Relaxed structures: GaAs/In0.8125Ga0.1875P on GaAs(110)

Each layer is strained to the substrate's lattice, and an alloy is one quasirandom cell.

A superlattice of the two layers (As32Ga38In26P32), relaxed in r2SCAN:
128
Lattice="7.9917 0 0 0 11.302 0 0 0 32.7025" pbc="T T T"
Ga 4.009 0.092 0.946
As 5.98 4.234 0.923
Ga 4.007 5.676 0.939
Ga 7.968 0.1 0.963
Ga 7.966 5.68 0.96
As 1.996 10.019 1.013
As 5.986 9.983 1.048
As 1.995 4.32 1.052
As 4 7.134 2.925
As 3.994 1.494 2.957
As 7.989 1.487 2.98
Ga 1.994 2.896 3.017
Ga 5.993 2.896 2.968
As 7.982 7.124 2.951
Ga 1.992 8.548 2.968
Ga 5.994 8.546 3.008
Ga 3.995 5.731 4.945
Ga 0.001 0.063 4.969
Ga 3.993 0.065 4.952
As 1.998 4.318 4.997
As 5.993 4.318 4.961
Ga 0 5.728 4.963
As 1.997 9.947 4.977
As 5.992 9.958 4.996
As 0.001 1.485 6.962
As 3.995 1.482 6.955
Ga 2 2.898 6.985
Ga 5.993 2.898 6.963
As -0.001 7.137 6.965
As 3.997 7.134 6.957
Ga 2 8.546 6.981
Ga 5.993 8.547 6.989
Ga 0.001 0.073 8.96
Ga 3.997 0.074 8.96
As 2 4.31 8.981
As 5.994 4.307 8.971
Ga 0 5.721 8.96
Ga 3.997 5.722 8.959
As 2 9.962 8.978
As 5.994 9.963 8.982
As 0.002 1.488 10.954
As 3.997 1.485 10.959
Ga 2.001 2.898 10.98
Ga 5.995 2.898 10.979
As 0.001 7.137 10.953
As 3.998 7.135 10.959
Ga 2.001 8.549 10.981
Ga 5.994 8.548 10.98
Ga 0.002 0.073 12.943
Ga 0.002 5.721 12.943
Ga 3.998 0.072 12.954
As 1.999 4.313 12.978
As 5.997 4.311 12.987
Ga 3.999 5.719 12.954
As 1.999 9.966 12.985
As 5.996 9.966 12.978
As 0.003 1.493 14.92
As 3.998 1.499 14.934
As 0.003 7.144 14.916
As 3.999 7.149 14.931
Ga 2 2.887 14.97
Ga 5.998 2.889 14.992
Ga 2 8.537 14.979
Ga 5.998 8.537 14.967
P 2.009 4.114 16.964
P 5.99 4.11 17.003
In 0.004 5.621 17.042
P 2.01 9.738 16.994
P 5.99 9.751 16.968
In 0.007 11.255 17.035
In 3.999 5.628 17.061
In 3.998 11.264 17.054
P 0.004 1.348 19.134
In 2.046 2.785 19.121
In 5.957 8.43 19.133
In 5.957 2.789 19.18
P 0.002 6.982 19.17
In 2.051 8.427 19.177
P 4.002 1.225 19.251
P 4.012 6.851 19.288
P 2.093 4.22 21.2
P 2.1 9.925 21.233
P 5.901 9.887 21.2
In 7.979 11.297 21.246
P 5.899 4.137 21.342
Ga 4.014 5.551 21.274
In 7.971 5.576 21.257
Ga 4.019 11.279 21.255
P 4.088 1.317 23.226
P 3.994 6.879 23.226
P 7.89 1.433 23.313
In 2.031 2.776 23.266
Ga 5.951 2.761 23.285
P 0.004 6.997 23.32
In 2.04 8.441 23.274
In 5.956 8.432 23.26
P 5.971 4.027 25.299
P 2.007 4.111 25.4
In 4.013 5.584 25.408
In 7.964 5.568 25.401
P 2.009 9.793 25.398
P 5.979 9.761 25.397
In 4.011 11.289 25.404
In 7.972 11.279 25.396
P 7.989 1.341 27.522
In 2.037 2.776 27.53
In 5.955 2.786 27.521
P 7.983 6.96 27.525
In 2.04 8.421 27.532
In 5.957 8.425 27.53
P 4 1.228 27.622
P 4.011 6.846 27.627
P 2.088 4.225 29.586
Ga 4.011 5.555 29.631
In 7.967 5.583 29.637
P 2.094 9.909 29.589
P 5.897 9.879 29.586
Ga 4.014 11.269 29.627
In 7.975 11.29 29.638
P 5.897 4.138 29.677
P 4.083 1.307 31.614
In 2.029 2.785 31.649
Ga 5.947 2.769 31.623
P 3.992 6.866 31.611
In 2.037 8.444 31.636
P 7.89 1.429 31.718
P 7.99 6.991 31.724
In 5.949 8.438 31.651
